Relaxed surfaces of TiB2 (P6/mmm)

Miller indices refer to the conventional cell with roughly a = 3.0 Å, c = 3.2 Å. A slab's termination, or an adsorbate's site, needn't be the most stable one. Unless it was free, the lattice is the bulk crystal's, which may come from another functional.

A (10-11) slab (8 B and 4 Ti atoms), relaxed in r2SCAN:
12
Lattice="3.025 0 0 1.5125 4.1525 0 0 0 21.4753" pbc="T T F"
B 1.512 0.802 7.436
Ti 3.025 2.468 7.716
B 3.025 0.172 7.914
B 1.512 3.205 9.351
Ti 1.512 0.844 9.751
B 3.025 2.639 10.036
B 3.025 1.555 11.439
Ti 1.512 3.35 11.724
B 1.512 0.989 12.125
B 3.025 4.022 13.561
Ti 3.025 1.725 13.759
B 1.512 3.392 14.039

A (10-11) slab with CO added as an adsorbate (24 B, 1 C, 1 O and 12 Ti atoms), relaxed in r2SCAN with the first 18 atoms held:
38
Lattice="4.5375 4.1525 0 -4.5375 4.1525 0 0 0 21.4753" pbc="T T F"
B -3.025 4.955 6.186
B 0 4.955 6.186
B 3.025 4.955 6.186
Ti 0 2.468 6.466
Ti -1.512 6.621 6.466
Ti 1.512 6.621 6.466
B 0 0.172 6.664
B -1.512 4.324 6.664
B 1.512 4.324 6.664
B -1.512 3.205 8.101
B 1.512 3.205 8.101
B 0 7.357 8.101
Ti -3.025 4.997 8.501
Ti 0 4.997 8.501
Ti 3.025 4.997 8.501
B 0 2.639 8.786
B -1.512 6.792 8.786
B 1.512 6.792 8.786
B -0.002 1.548 10.175
B -1.511 5.7 10.175
B 1.512 5.712 10.186
Ti -1.512 3.348 10.48
Ti 1.512 3.34 10.528
Ti -0.001 7.501 10.48
B -3.025 5.145 10.866
B 0.004 5.147 10.861
B 3.021 5.146 10.861
B -3.025 4.045 12.317
B -0.037 4.054 12.281
B 3.062 4.054 12.281
Ti -0.036 1.692 12.465
Ti -1.477 5.844 12.465
Ti 1.512 5.91 12.507
B -1.506 3.424 12.796
B -0.007 7.576 12.796
B 1.512 3.539 12.917
C 1.504 3.317 14.356
O 1.495 3.148 15.499

A (10-11) slab (24 B and 12 Ti atoms), relaxed in HSE06+D4 with the first 18 atoms held:
36
Lattice="4.5375 4.1525 0 -4.5375 4.1525 0 0 0 21.4753" pbc="T T F"
B -3.025 4.955 6.186
B 0 4.955 6.186
B 3.025 4.955 6.186
Ti 0 2.468 6.466
Ti -1.512 6.621 6.466
Ti 1.512 6.621 6.466
B 0 0.172 6.664
B -1.512 4.324 6.664
B 1.512 4.324 6.664
B -1.512 3.205 8.101
B 1.512 3.205 8.101
B 0 7.357 8.101
Ti -3.025 4.997 8.501
Ti 0 4.997 8.501
Ti 3.025 4.997 8.501
B 0 2.639 8.786
B -1.512 6.792 8.786
B 1.512 6.792 8.786
B 0 1.542 10.164
B -1.512 5.694 10.164
B 1.512 5.694 10.164
Ti -1.512 3.336 10.439
Ti 1.512 3.336 10.439
Ti 0 7.488 10.439
B -3.025 5.127 10.84
B 0 5.127 10.84
B 3.025 5.127 10.84
B -3.025 3.992 12.254
B 0 3.992 12.254
B 3.025 3.992 12.254
Ti 0 1.702 12.457
Ti -1.512 5.855 12.457
Ti 1.512 5.855 12.457
B -1.512 3.359 12.73
B 1.512 3.359 12.73
B 0 7.511 12.73

A (10-11) slab with CO added as an adsorbate (24 B, 1 C, 1 O and 12 Ti atoms), relaxed in HSE06+D4 with the first 18 atoms held:
38
Lattice="4.5375 4.1525 0 -4.5375 4.1525 0 0 0 21.4753" pbc="T T F"
B -3.025 4.955 6.186
B 0 4.955 6.186
B 3.025 4.955 6.186
Ti 0 2.468 6.466
Ti -1.512 6.621 6.466
Ti 1.512 6.621 6.466
B 0 0.172 6.664
B -1.512 4.324 6.664
B 1.512 4.324 6.664
B -1.512 3.205 8.101
B 1.512 3.205 8.101
B 0 7.357 8.101
Ti -3.025 4.997 8.501
Ti 0 4.997 8.501
Ti 3.025 4.997 8.501
B 0 2.639 8.786
B -1.512 6.792 8.786
B 1.512 6.792 8.786
B -0.002 1.536 10.148
B -1.511 5.688 10.148
B 1.512 5.701 10.161
Ti -1.513 3.334 10.446
Ti 0 7.486 10.446
Ti 1.512 3.326 10.496
B -3.025 5.13 10.834
B 0.003 5.131 10.827
B 3.022 5.131 10.827
B -0.04 4.022 12.223
B 3.065 4.022 12.223
B -3.025 4.018 12.265
Ti -0.039 1.666 12.412
Ti -1.474 5.819 12.412
Ti 1.512 5.883 12.453
B -1.505 3.389 12.74
B -0.007 7.541 12.74
B 1.513 3.504 12.855
C 1.512 3.435 14.309
O 1.512 3.379 15.454
